Relaxed structures from a DFT study of the aqueous equilibrium [TeCl(OH)3(H2O)2] + Cl⁻ + H⁺ ⇌ [TeCl2(OH)2(H2O)] + 2 H2O

They can include metastable forms and fragments. Learned potentials proposed many of the starting structures.

A dissolved species (2 Cl, 4 H, 3 O and 1 Te atoms, singlet), relaxed in B3LYP-D4 in a continuum of water:
10
pbc="F F F"
Te 0.145 0.056 -0.713
Cl -0.001 -2.409 0.001
Cl -0.153 2.456 -1.33
O -1.076 -0.346 -2.224
O 1.513 0.778 1.421
O -1.305 0.396 0.57
H -1.249 -1.305 -2.274
H 2.443 0.519 1.308
H 1.21 0.289 2.204
H -1.527 -0.433 1.037

A dissolved species (2 Cl, 2 H, 2 O and 1 Te atoms, singlet), relaxed in B3LYP-D4 in a continuum of water:
7
pbc="F F F"
Te -0.15 0.713 -0.529
Cl -2.625 0.642 -0.687
Cl 2.347 0.406 -0.095
O -0.433 0.546 1.403
O -0.229 -1.188 -0.995
H 0.426 0.462 1.863
H 0.664 -1.582 -0.961

A dissolved species (2 Cl, 6 H, 4 O and 1 Te atoms, singlet), relaxed in B3LYP-D4 in a continuum of water:
13
pbc="F F F"
Te 0.176 -0.191 0.568
Cl 2.359 -1.41 1.651
Cl -1.243 -1.166 2.313
O -1.472 -1.759 -1.035
O 1.692 1.005 -1.064
O -1.211 1.185 0.102
O 0.778 1.264 1.74
H 1.314 1.881 -1.259
H -1.817 0.813 -0.563
H 1.678 0.529 -1.912
H 1.58 0.961 2.209
H -2.414 -1.693 -0.806
H -1.42 -1.418 -1.943

A dissolved species (2 Cl, 4 H, 3 O and 1 Te atoms, singlet), relaxed in B3LYP-D4 in a continuum of water:
10
pbc="F F F"
Te 0.262 -0.713 0.011
Cl 2.755 -0.591 -0.029
Cl -2.28 -0.627 -0.349
O 0.353 0.94 -1.05
O 0.163 1.113 1.898
O 0.425 -1.911 -1.56
H -0.314 1.901 1.588
H -0.457 -2.143 -1.907
H -0.355 0.786 2.653
H -0.552 1.244 -1.256

A dissolved species with 12 outer waters (2 Cl, 28 H, 15 O and 1 Te atoms, singlet), relaxed in B3LYP-D4 in a continuum of water:
46
pbc="F F F"
Te 1.26 -0.695 2.115
Cl 3.662 -0.006 1.966
Cl -1.354 -1.406 2.245
O 0.853 0.232 0.474
O 0.943 1.55 3.181
O 1.678 -2.305 1.06
H 1.149 2.316 2.58
H 1.015 -2.485 0.316
H -0.011 1.635 3.42
H 0.264 1.058 0.518
O -0.571 2.353 0.068
H -1.455 2.446 0.505
H -0.725 2.092 -0.873
O -2.875 2.666 1.472
H -2.588 2.244 2.315
H -3.619 2.128 1.162
O -1.889 -0.912 -1.069
H -1.522 -0.132 -1.552
H -1.854 -0.673 -0.128
O -0.023 -2.913 -0.88
H -0.532 -3.609 -0.405
H -0.673 -2.177 -1.014
O 1.467 3.54 1.421
H 0.731 3.277 0.819
H 1.247 4.434 1.724
O 2.128 -2.548 -2.623
H 2.854 -2.668 -1.969
H 1.327 -2.804 -2.116
O 1.828 0.188 -2.132
H 1.931 -0.758 -2.391
H 1.633 0.153 -1.172
O -1.418 -4.505 0.908
H -2.319 -4.774 0.672
H -1.535 -3.724 1.48
O -1.777 1.438 3.692
H -1.85 0.487 3.478
H -2.138 1.533 4.588
O 3.938 -2.777 -0.488
H 4.538 -2.016 -0.462
H 3.22 -2.553 0.148
O -0.716 1.199 -2.391
H 0.207 0.855 -2.476
H -0.984 1.542 -3.275
O -1.478 2.178 -4.868
H -2.292 1.769 -5.202
H -1.676 3.127 -4.844

A dissolved species with 12 outer waters (2 Cl, 26 H, 14 O and 1 Te atoms, singlet), relaxed in B3LYP-D4 in a continuum of water:
43
pbc="F F F"
Te 0.738 2.802 -2.102
Cl -1.21 4.289 -1.489
Cl 2.781 1.274 -2.554
O 0.607 2.106 -0.294
O -0.468 1.609 -2.99
H 1.332 1.452 -0.007
H -0.37 0.535 -2.848
O 0.195 -2.105 3.497
H -0.23 -1.214 3.503
H -0.533 -2.733 3.621
O -0.744 0.48 3.365
H -1.16 0.711 2.491
H -1.321 0.855 4.047
O -0.454 -0.84 -2.757
H 0.437 -1.272 -2.839
H -0.791 -1.081 -1.846
O 2.272 0.415 0.748
H 3.198 0.463 0.466
H 2.248 0.697 1.706
O -1.311 -1.471 -0.303
H -0.466 -1.756 0.122
H -1.501 -0.601 0.123
O 2.008 -1.953 -2.966
H 2.531 -1.169 -2.727
H 2.143 -2.598 -2.226
O 1.91 1.184 3.285
H 2.367 0.635 3.939
H 0.951 0.962 3.386
O 2.204 -3.761 -0.915
H 1.845 -3.226 -0.164
H 3.109 -3.993 -0.654
O 1.093 -2.09 0.898
H 0.825 -2.172 1.846
H 1.556 -1.223 0.831
O -3.951 1.992 -0.163
H -4.066 2.945 -0.028
H -3.732 1.894 -1.124
O -1.637 0.997 0.877
H -0.909 1.473 0.42
H -2.48 1.412 0.562
O -3.256 1.644 -2.791
H -3.484 0.749 -3.088
H -2.275 1.687 -2.857
